Relaxed structures from a DFT study of the aqueous cleavage of the Hf-O bond of HfF3-OSi(OH)3 (a cluster model of a silicate of Hf) by acid hydrolysis with H3O⁺; 3 further explicit waters, hydrolysis

They can include metastable forms and fragments. Learned potentials proposed many of the starting structures.

The reactants' complex (3 F, 12 H, 1 Hf, 8 O and 1 Si atoms, charge +1, singlet), relaxed in B3LYP-D4 in a continuum of water:
25
pbc="F F F"
O -1.763 -3.215 0.918
Si -0.762 -1.928 0.915
O 0.839 -2.36 0.938
O -0.998 -1.132 2.336
O -0.923 -0.975 -0.366
Hf -0.639 0.418 -1.772
F 1.407 0.492 -1.656
F -2.5 1.011 -2.112
F -0.564 -0.799 -3.325
O 2.348 -0.234 0.598
O -0.19 2.238 -3.066
O -0.59 1.943 -0.106
O 0.715 1.095 2.103
H -1.89 -3.724 0.103
H 1.151 -2.994 1.604
H -1.901 -0.901 2.604
H 1.848 0.373 1.249
H 1.907 -1.138 0.713
H 0.97 1.657 2.852
H 0.698 2.46 -3.391
H -0.829 2.625 -3.687
H -0.107 1.732 0.738
H -0.415 2.875 -0.316
H 0.109 0.402 2.451
H 2.08 0.078 -0.326

The products' complex (3 F, 12 H, 1 Hf, 8 O and 1 Si atoms, charge +1, singlet), relaxed in B3LYP-D4 in a continuum of water:
25
pbc="F F F"
O 0.036 1.996 0.725
Si 0.543 1.145 2.04
O 2.06 0.6 1.906
O 0.557 2.022 3.411
O -0.59 -0.052 2.054
Hf -1.453 -0.786 -2.101
F -3.413 -0.945 -2.052
F -1.118 -2.631 -2.692
F -1.363 0.088 -3.859
O 2.386 -1.141 -0.149
O -1.085 -1.602 -0.072
O -1.774 1.087 -0.968
O 0.675 -0.229 -1.952
H 0.578 2.724 0.382
H 2.252 -0.043 1.178
H -0.237 2.51 3.677
H 2.154 -2.045 0.124
H -0.656 -0.618 2.84
H 1.134 0.377 -2.553
H -0.914 -1.028 0.725
H -0.657 -2.459 0.081
H -2.649 1.341 -0.634
H -1.089 1.463 -0.345
H 1.331 -0.571 -1.276
H 3.293 -1.203 -0.492
